Relaxed structures: Cmc21 Si2N2O(110) on Pmc21 AlGaN2(010) [wurtzite (10-10)]

2 cells of Si2N2O(110) on 3 of AlGaN2(010), with [1-10] along [001]; the film is strained by −2.5% and −2.8% in the plane and +1.5% along its normal. The learned potential PET-MAD placed the film on the substrate, for up to three pairs of terminations. DFT then relaxed up to 6 Å on each side of the interface, with the rest of the substrate held and the rest of the film rigid, and the same atoms of each slab alone.

The strained slab of Cmc21 Si2N2O(110) alone (32 N, 16 O and 32 Si atoms), relaxed in r2SCAN+rVV10:
80
Lattice="0 5.0877 0 -9.4244 0 0 0 0 30.72" pbc="T T F"
N -6.479 0.266 6.676
N -1.766 0.266 6.676
Si -7.99 5.002 7.06
Si -3.277 5.002 7.06
O -8.605 3.537 7.174
O -3.893 3.537 7.174
N -8.88 1.034 7.905
N -4.168 1.034 7.905
Si -5.853 0.849 8.11
Si -1.14 0.849 8.11
Si -8.181 2.508 8.391
Si -3.468 2.508 8.391
N -6.513 2.362 8.647
N -1.801 2.362 8.648
O -6.105 4.938 9.398
O -1.393 4.938 9.398
Si -5.824 3.404 9.831
Si -1.112 3.404 9.831
N -8.866 3.035 9.869
N -4.154 3.035 9.869
Si -8.176 2.793 11.426
Si -3.464 2.793 11.426
N -6.512 3.141 11.382
N -1.8 3.141 11.382
O -8.476 1.29 11.936
O -3.764 1.29 11.936
N -8.88 3.848 12.574
N -4.168 3.848 12.574
Si -5.824 3.647 12.873
Si -1.112 3.647 12.873
Si -8.178 0.22 13.111
Si -3.466 0.22 13.111
N -6.523 0.019 13.411
N -1.81 0.019 13.411
O -6.121 2.576 14.048
O -1.409 2.576 14.048
N -8.874 0.717 14.605
N -4.162 0.717 14.605
Si -5.823 1.075 14.563
Si -1.111 1.075 14.563
N -6.519 0.88 16.117
N -1.807 0.88 16.117
Si -8.18 0.521 16.16
Si -3.467 0.521 16.16
O -8.476 4.106 16.674
O -3.764 4.106 16.674
N -8.88 1.576 17.312
N -4.168 1.576 17.312
Si -5.824 1.375 17.612
Si -1.112 1.375 17.612
Si -8.178 3.036 17.849
Si -3.466 3.036 17.849
N -6.523 2.835 18.149
N -1.81 2.835 18.149
O -6.121 0.304 18.786
O -1.409 0.304 18.786
N -8.868 3.546 19.337
N -4.156 3.546 19.337
Si -5.819 3.889 19.297
Si -1.107 3.889 19.297
Si -8.179 3.284 20.886
Si -3.467 3.284 20.886
N -6.511 3.645 20.85
N -1.798 3.645 20.85
O -8.475 1.753 21.318
O -3.763 1.753 21.318
N -8.867 4.33 22.065
N -4.155 4.33 22.065
Si -5.822 4.181 22.326
Si -1.11 4.181 22.326
Si -8.205 0.751 22.602
Si -3.493 0.751 22.602
N -6.52 0.572 22.796
N -1.808 0.572 22.796
O -6.244 3.153 23.545
O -1.532 3.153 23.545
Si -5.63 1.686 23.648
Si -0.918 1.686 23.648
N -8.831 1.335 24.037
N -4.118 1.335 24.037
